Relaxed crystal structures

BaAlH5 (Pna21), relaxed in r2SCAN:
{"group": "Pna2_1", "cell": {"a": 9.174, "b": 7.037, "c": 5.084}, "sites": [["Ba", "4a", 0.1864, 0.155, 0], ["Al", "4a", 0.0408, 0.6534, 0.0267], ["H", "4a", 0.0075, 0.5526, 0.3475], ["H", "4a", 0.0781, 0.7863, 0.7535], ["H", "4a", 0.084, 0.8424, 0.2309], ["H", "4a", 0.1407, 0.3042, 0.522], ["H", "4a", 0.2061, 0.5437, 0.0415]]}

RhH (Fm-3m), relaxed in r2SCAN:
{"group": "Fm-3m", "cell": {"a": 4.02}, "sites": [["Rh", "4a", 0, 0, 0], ["H", "4b", 0.5, 0.5, 0.5]]}

Na2PtH4 (I4/mmm), relaxed in r2SCAN:
{"group": "I4/mmm", "cell": {"a": 5.208, "c": 6.628}, "sites": [["Na", "4d", 0, 0.5, 0.25], ["Pt", "2a", 0, 0, 0], ["H", "8h", 0.2232, 0.2232, 0]]}

Mg2FeH6 (Fm-3m), relaxed in PBEsol:
{"group": "Fm-3m", "cell": {"a": 6.345}, "sites": [["Mg", "8c", 0.25, 0.25, 0.25], ["Fe", "4a", 0, 0, 0], ["H", "24e", 0.2444, 0, 0]]}

BaRuH8 (I-4m2), relaxed in r2SCAN:
{"group": "I-4m2", "cell": {"a": 5.186, "c": 7.755}, "sites": [["Ba", "2b", 0, 0, 0.5], ["Ru", "2a", 0, 0, 0], ["H", "8i", 0.1965, 0, 0.1637], ["H", "8i", 0.302, 0, 0.9381]]}

BaOsH8 (I-4m2), relaxed in r2SCAN:
{"group": "I-4m2", "cell": {"a": 5.205, "c": 7.8}, "sites": [["Ba", "2b", 0, 0, 0.5], ["Os", "2a", 0, 0, 0], ["H", "8i", 0.1947, 0, 0.1666], ["H", "8i", 0.3041, 0, 0.9371]]}

BaRuH8 (I422), relaxed in r2SCAN:
{"group": "I422", "cell": {"a": 5.393, "c": 7.158}, "sites": [["Ba", "2b", 0, 0, 0.5], ["Ru", "2a", 0, 0, 0], ["H", "16k", 0.2345, 0.0875, 0.1285]]}

BaRuH8 (Cmcm), relaxed in r2SCAN:
{"group": "Cmcm", "cell": {"a": 5.203, "b": 9.237, "c": 9.005}, "sites": [["Ba", "4a", 0, 0, 0], ["Ru", "4c", 0, 0.3373, 0.25], ["H", "16h", 0.2084, 0.238, 0.1632], ["H", "8f", 0, 0.394, 0.0779], ["H", "8g", 0.2212, 0.4665, 0.25]]}
